Relaxed structures: P63/mcm Ta5N6(0001) on Pn-3m SiC2N4(111)

3 cells of Ta5N6(0001) on 1 of SiC2N4(111), with [01-10] along [10-1]; the film is strained by +4.8% and +4.8% in the plane and −3.4% along its normal. The learned potential PET-MAD placed the film on the substrate, for up to three pairs of terminations. DFT then relaxed up to 6 Å on each side of the interface, with the rest of the substrate held and the rest of the film rigid, and the same atoms of each slab alone.

The interface (20 C, 94 N, 10 Si and 45 Ta atoms), relaxed in r2SCAN+rVV10:
169
Lattice="9.3895 0 0 -4.6948 8.1316 0 0 0 46.08" pbc="T T F"
N 8.793 0.703 6.565
C 9.077 0.356 7.66
N -1.151 3.871 7.801
N 6.001 3.001 7.882
C 7.084 3.463 7.864
N 1.425 5.08 8.016
Si -0.212 5.194 8.037
N -0.926 6.671 8.038
N 3.278 3.529 8.083
C 2.34 4.25 8.062
C -0.659 7.87 8.138
N 4.189 0.91 8.194
Si 4.546 2.525 8.633
N -4.589 8.114 8.799
N 4.724 2.707 10.25
Si 0.005 -0.001 10.433
N -0.004 1.574 11.07
N -3.327 7.349 11.075
N 3.327 7.348 11.065
C 0 2.711 11.447
C 4.695 2.711 11.447
C -2.347 6.776 11.447
C 2.347 6.776 11.447
N 0 3.844 11.848
N -1.366 6.21 11.848
N 1.366 6.21 11.848
Si 0 5.421 12.406
N 4.695 2.711 12.649
N 0 5.421 14.079
Si 4.695 2.711 14.322
N 3.329 1.922 14.88
N 6.061 1.922 14.88
N 4.695 4.288 14.88
C 2.347 1.355 15.281
C 7.042 1.355 15.281
C 0 5.421 15.281
C 4.695 5.421 15.281
N 1.366 0.789 15.681
N 8.024 0.789 15.681
N 4.695 6.554 15.681
Si 0 0 16.239
N 0 5.421 16.483
N 0 0 17.912
Si 0 5.421 18.156
N -1.366 4.632 18.713
N 1.366 4.632 18.713
N 0 6.998 18.713
C 0 0 19.114
C 4.695 0 19.114
C -2.347 4.066 19.114
C 2.347 4.066 19.114
N 4.694 1.144 19.461
N 3.322 3.504 19.536
N 6.056 3.501 19.491
Si 4.703 2.7 20.037
N 9.312 0.022 20.332
N 0.082 2.583 21.479
C 0.147 3.78 21.646
Si 0.127 0.929 21.741
N 4.757 2.611 21.728
N 0.193 4.987 21.72
N 1.595 0.513 22.491
C 4.055 3.288 22.463
N 1.564 7.285 22.454
C -2.166 7.904 22.663
C 2.532 7.937 22.664
N 8.251 0.521 22.924
N -1.229 7.168 22.947
Si 0.286 6.163 22.982
N 3.363 3.95 23.204
Ta 8.308 0.985 25.158
Ta 3.569 3.767 25.21
Ta -1.011 6.433 25.201
N 6.823 1.847 26.055
N 0.371 1.885 26.056
N 3.62 2.034 26.095
N 2.105 4.578 26.148
N 5.069 4.619 26.104
N -1.049 4.717 26.099
N -2.592 7.291 26.087
N 0.419 7.338 26.112
N 3.624 7.43 26.076
Ta 6.664 0.049 27.38
Ta 0.588 0.088 27.363
Ta 3.575 0.222 27.377
Ta 1.971 2.753 27.403
Ta 5.276 2.806 27.379
Ta -1.112 2.934 27.367
Ta -2.719 5.48 27.37
Ta 0.588 5.512 27.406
Ta 3.586 5.651 27.408
N 0.417 1.937 28.677
N 3.668 1.944 28.686
N 6.749 1.855 28.678
N 2.053 4.571 28.715
N -1.028 4.668 28.686
N 5.128 4.652 28.691
N -2.639 7.274 28.686
N 0.417 7.363 28.695
N 3.671 7.388 28.679
Ta 8.317 1.006 29.786
Ta 3.625 3.708 29.782
Ta -1.078 6.425 29.795
Ta 5.174 1.012 29.972
Ta 0.48 3.718 29.972
Ta 5.171 6.431 29.971
N 0.424 0.078 31.105
N 3.668 0.073 31.107
N 6.742 0.175 31.107
N -1.026 2.784 31.107
N 5.119 2.788 31.105
N 2.047 2.886 31.107
N 0.424 5.499 31.105
N 3.668 5.494 31.107
N -2.648 5.596 31.107
Ta 0.536 1.881 32.411
Ta 3.555 1.887 32.41
Ta 6.745 1.98 32.413
Ta -1.139 4.598 32.41
Ta 5.23 4.592 32.411
Ta 2.05 4.691 32.413
Ta 0.536 7.302 32.411
Ta 3.555 7.308 32.41
Ta -2.645 7.401 32.413
N 0.431 0.073 33.714
N 3.669 0.082 33.713
N 6.743 0.172 33.715
N -1.025 2.793 33.713
N 5.126 2.784 33.714
N 2.048 2.882 33.715
N 0.431 5.494 33.714
N 3.669 5.503 33.713
N -2.646 5.593 33.715
Ta 8.31 1.012 34.917
Ta 3.615 3.722 34.917
Ta -1.08 6.433 34.917
Ta 5.179 1.008 34.972
Ta 0.484 3.719 34.972
Ta 5.179 6.429 34.972
N 0.413 1.908 36.148
N 6.786 1.857 36.148
N 3.644 1.981 36.15
N 2.092 4.567 36.148
N 5.108 4.618 36.148
N -1.051 4.691 36.15
N -2.603 7.278 36.148
N 0.413 7.329 36.148
N 3.644 7.402 36.15
Ta 6.65 0.036 37.438
Ta 0.594 0.065 37.438
Ta 3.597 0.228 37.437
Ta 1.955 2.747 37.438
Ta 5.288 2.775 37.438
Ta -1.098 2.938 37.437
Ta -2.74 5.457 37.438
Ta 0.594 5.486 37.438
Ta 3.597 5.649 37.437
N 0.411 1.891 38.738
N 6.802 1.868 38.739
N 3.629 1.992 38.734
N 2.107 4.579 38.739
N 5.106 4.602 38.738
N -1.066 4.703 38.734
N -2.587 7.289 38.739
N 0.411 7.312 38.738
N 3.629 7.413 38.734
Ta 8.31 1.012 39.559
Ta 3.616 3.722 39.559
Ta -1.079 6.433 39.559

The strained slab of P63/mcm Ta5N6(0001) alone (54 N and 45 Ta atoms), relaxed in r2SCAN+rVV10:
99
Lattice="9.3895 0 0 -4.6948 8.1316 0 0 0 28" pbc="T T F"
Ta 8.349 1.005 6.838
Ta 3.654 3.715 6.838
Ta -1.041 6.426 6.838
N 0.456 1.901 7.672
N 6.829 1.859 7.675
N 3.671 1.973 7.672
N 2.135 4.57 7.675
N 5.151 4.611 7.672
N -1.024 4.684 7.672
N -2.56 7.28 7.675
N 0.456 7.322 7.672
N 3.671 7.394 7.672
Ta 6.698 0.022 8.965
Ta 0.638 0.074 8.963
Ta 3.629 0.223 8.969
Ta 2.003 2.733 8.965
Ta 5.332 2.785 8.963
Ta -1.065 2.934 8.969
Ta -2.692 5.443 8.965
Ta 0.638 5.495 8.963
Ta 3.629 5.644 8.969
N 6.807 1.824 10.275
N 0.459 1.91 10.269
N 3.715 1.953 10.265
N 2.112 4.535 10.275
N 5.154 4.62 10.269
N -0.979 4.663 10.265
N -2.582 7.245 10.275
N 0.459 7.331 10.269
N 3.716 7.374 10.265
Ta 8.37 0.983 11.392
Ta 3.675 3.694 11.392
Ta -1.02 6.404 11.392
Ta 5.216 0.984 11.555
Ta 0.522 3.695 11.555
Ta 5.216 6.405 11.555
N 0.468 0.059 12.695
N 3.712 0.054 12.697
N 6.786 0.156 12.697
N -0.982 2.765 12.697
N 5.162 2.769 12.695
N 2.091 2.867 12.697
N 0.468 5.48 12.695
N 3.712 5.475 12.697
N -2.604 5.577 12.697
Ta 0.58 1.862 14.001
Ta 3.599 1.868 14
Ta 6.789 1.961 14.003
Ta -1.095 4.579 14
Ta 5.274 4.572 14.001
Ta 2.094 4.671 14.003
Ta 0.58 7.283 14.001
Ta 3.599 7.289 14
Ta -2.601 7.382 14.003
N 0.475 0.054 15.304
N 3.713 0.063 15.303
N 6.787 0.152 15.305
N -0.981 2.774 15.303
N 5.17 2.764 15.304
N 2.092 2.863 15.305
N 0.475 5.475 15.304
N 3.713 5.484 15.303
N -2.602 5.574 15.305
Ta 8.354 0.992 16.507
Ta 3.659 3.703 16.507
Ta -1.036 6.413 16.507
Ta 5.223 0.989 16.562
Ta 0.528 3.699 16.562
Ta 5.223 6.41 16.562
N 6.83 1.838 17.739
N 0.457 1.889 17.738
N 3.688 1.962 17.74
N 2.136 4.548 17.739
N 5.152 4.599 17.738
N -1.007 4.672 17.74
N -2.559 7.259 17.739
N 0.457 7.31 17.738
N 3.688 7.383 17.74
Ta 0.638 0.045 19.028
Ta 6.694 0.017 19.028
Ta 3.641 0.208 19.027
Ta 1.999 2.727 19.028
Ta 5.332 2.756 19.028
Ta -1.054 2.919 19.027
Ta -2.696 5.438 19.028
Ta 0.638 5.467 19.028
Ta 3.641 5.629 19.027
N 6.846 1.849 20.329
N 0.455 1.872 20.328
N 3.673 1.973 20.324
N 2.151 4.559 20.329
N 5.15 4.582 20.328
N -1.022 4.684 20.324
N -2.543 7.27 20.329
N 0.455 7.293 20.328
N 3.673 7.394 20.324
Ta 8.354 0.993 21.149
Ta 3.66 3.703 21.149
Ta -1.035 6.414 21.149
